Relaxed point defects in Ag2MgSnTe4 (I-42m)

Each is one defect in a periodic cell, named by the atoms that it adds and removes. Nearby atoms may have rearranged, and its site needn't be the most stable one. Unless it was free, the lattice is the bulk crystal's, which may come from another functional.

Sn in place of one Ag atom (Ag11Mg6Sn7Te24, charge +2, atomic moments summing to 0.7 μB), relaxed in r2SCAN+rVV10:
48
Lattice="3.1979 -9.5938 -6.4649 3.1979 9.5938 -6.4649 9.5938 -3.1979 6.4649" pbc="T T T"
Ag 6.442 -3.197 -9.704
Te 8.011 -4.798 -8.134
Te 4.827 -1.615 -8.147
Te 11.156 -1.582 -8.139
Te 8.055 1.482 -8.009
Te 4.683 4.871 -8.016
Sn 6.463 -6.463 -6.557
Mg 9.595 -3.207 -6.448
Sn 6.324 -0.094 -6.383
Te 4.918 -4.703 -4.936
Te 14.283 -1.669 -4.903
Te 8.023 -7.937 -4.813
Te 11.262 -4.772 -4.831
Te 7.974 -1.63 -4.777
Te 11.183 1.534 -4.78
Te 4.84 1.583 -4.772
Te 7.995 4.821 -4.762
Te 4.814 7.982 -4.831
Ag 6.423 -9.575 -3.33
Ag 9.656 -6.345 -3.266
Sn 3.207 -6.376 -3.238
Ag 3.18 0.025 -3.23
Ag 9.55 -0.022 -3.202
Ag 6.43 3.192 -3.206
Ag 6.406 -3.201 -3.119
Ag 12.764 -3.2 -3.135
Te 11.179 -8.023 -1.702
Te 4.759 -1.587 -1.656
Te 1.576 1.634 -1.691
Te 11.175 4.766 -1.677
Te 8.014 -4.844 -1.647
Te 11.136 -1.618 -1.624
Te 7.996 1.596 -1.633
Sn 9.524 -9.533 -0.085
Mg 12.707 -6.346 -0.077
Mg 0.05 -0.056 -0.078
Sn 9.559 -3.225 0.006
Mg 6.4 -0.013 0.018
Sn 9.597 3.183 -0.013
Mg 6.438 -6.347 0.089
Sn 3.272 -3.171 0.052
Mg 12.708 -0.098 0.097
Te 11.195 -4.767 1.641
Te 8.007 -1.626 1.647
Te 11.198 1.653 1.661
Ag 9.572 -6.375 3.143
Ag 9.595 0.015 3.159
Ag 6.411 -3.16 3.263

One Ag vacancy (Ag31Mg16Sn16Te64, charge -1), relaxed in r2SCAN+rVV10:
127
Lattice="12.7917 12.7917 0 -12.7917 12.7917 0 0 12.7917 12.9299" pbc="T T T"
Mg 6.382 6.396 0.005
Sn -3.179 9.574 0.025
Sn 3.174 9.584 0.001
Mg -6.403 12.784 0.007
Mg 6.389 12.773 0.013
Sn 9.59 15.967 0.034
Mg 6.377 19.18 0.004
Sn 3.16 22.419 0.028
Sn 3.17 3.239 0.05
Mg 0.044 6.284 0.134
Mg 12.735 12.882 0.12
Te -8.02 14.389 1.638
Te -1.618 14.406 1.645
Te 8.004 17.598 1.648
Te -1.6 20.81 1.644
Te 4.777 20.817 1.648
Te -1.641 7.95 1.692
Te 4.74 7.985 1.657
Te -4.783 11.173 1.657
Te 1.588 11.17 1.654
Te 8.033 11.193 1.667
Te 4.776 14.406 1.652
Te -4.79 17.577 1.656
Te 1.61 17.586 1.651
Te 1.632 24.036 1.709
Te 1.466 4.521 1.811
Te 11.292 14.651 1.77
Ag 3.049 6.34 3.101
Ag 9.736 12.854 3.106
Ag -0.016 9.568 3.238
Ag 6.38 9.599 3.204
Ag -3.205 12.807 3.244
Ag 3.194 12.784 3.233
Ag -6.437 16.004 3.23
Ag -0.007 16.007 3.232
Ag 6.421 15.991 3.235
Ag -3.19 19.209 3.229
Ag 3.214 19.198 3.242
Ag -0.004 22.429 3.237
Ag 6.381 22.406 3.264
Ag 9.656 19.062 3.367
Ag 3.143 25.747 3.377
Te 11.46 17.463 4.662
Te 1.331 27.304 4.691
Te 1.603 7.976 4.824
Te -1.595 11.196 4.826
Te 4.815 11.203 4.825
Te -4.825 14.39 4.817
Te 1.582 14.376 4.816
Te 8.042 14.355 4.765
Te -8.049 17.62 4.775
Te -1.595 17.598 4.828
Te 4.811 17.585 4.827
Te 7.991 20.744 4.803
Te -4.825 20.769 4.81
Te 1.582 20.775 4.814
Te -1.609 23.998 4.834
Te 4.781 24.03 4.819
Mg 9.69 16.038 6.336
Sn 6.416 12.828 6.443
Sn -6.427 19.163 6.442
Sn 12.75 19.173 6.42
Sn 0.026 25.6 6.433
Mg 3.093 28.729 6.351
Mg 3.191 9.59 6.467
Sn -0.015 12.801 6.472
Mg -3.204 15.976 6.475
Mg 3.191 15.982 6.475
Sn 0.002 19.188 6.473
Sn 6.401 19.18 6.472
Mg -3.207 22.372 6.463
Mg 3.202 22.379 6.466
Mg 9.574 22.371 6.467
Sn 6.377 25.603 6.475
Te 1.584 11.216 8.117
Te -1.579 14.393 8.14
Te 4.817 14.385 8.123
Te -4.825 17.596 8.11
Te 1.581 17.595 8.125
Te 8.025 17.569 8.06
Te -7.981 20.768 8.114
Te -1.595 20.765 8.122
Te 4.811 20.765 8.123
Te 11.2 20.777 8.103
Te -4.821 24 8.103
Te 1.588 23.991 8.102
Te 7.975 24.011 8.113
Te -1.608 27.16 8.071
Te 4.753 27.201 8.075
Te 1.585 30.4 8.072
Ag -0.009 28.785 9.63
Ag -0.018 9.623 9.708
Ag 3.185 12.823 9.715
Ag 6.417 16.018 9.693
Ag -3.214 19.188 9.711
Ag 3.181 19.207 9.722
Ag 9.581 19.194 9.677
Ag -6.399 22.396 9.698
Ag 0.021 22.373 9.702
Ag 6.398 22.401 9.702
Ag -3.197 25.589 9.686
Ag 3.19 25.602 9.689
Ag 9.591 25.601 9.72
Ag 6.371 28.776 9.686
Ag 3.169 31.99 9.684
Ag 0.001 16.014 9.763
Te 1.607 14.4 11.33
Te -1.626 17.591 11.322
Te 4.781 17.576 11.294
Te 1.565 20.746 11.341
Te -4.794 20.8 11.295
Te 8.009 20.797 11.288
Te -8.019 23.968 11.284
Te -1.612 23.957 11.274
Te 4.768 23.967 11.284
Te 11.204 24.019 11.324
Te -4.787 27.189 11.286
Te 1.584 27.198 11.271
Te 7.979 27.187 11.297
Te -1.609 30.36 11.257
Te 4.764 30.368 11.273
Te 1.596 33.6 11.289
Sn 9.601 22.4 12.928
Mg -0.011 25.574 12.925
Sn -3.202 28.795 12.926
Sn 3.181 28.777 12.927
Mg -0.013 31.971 12.92
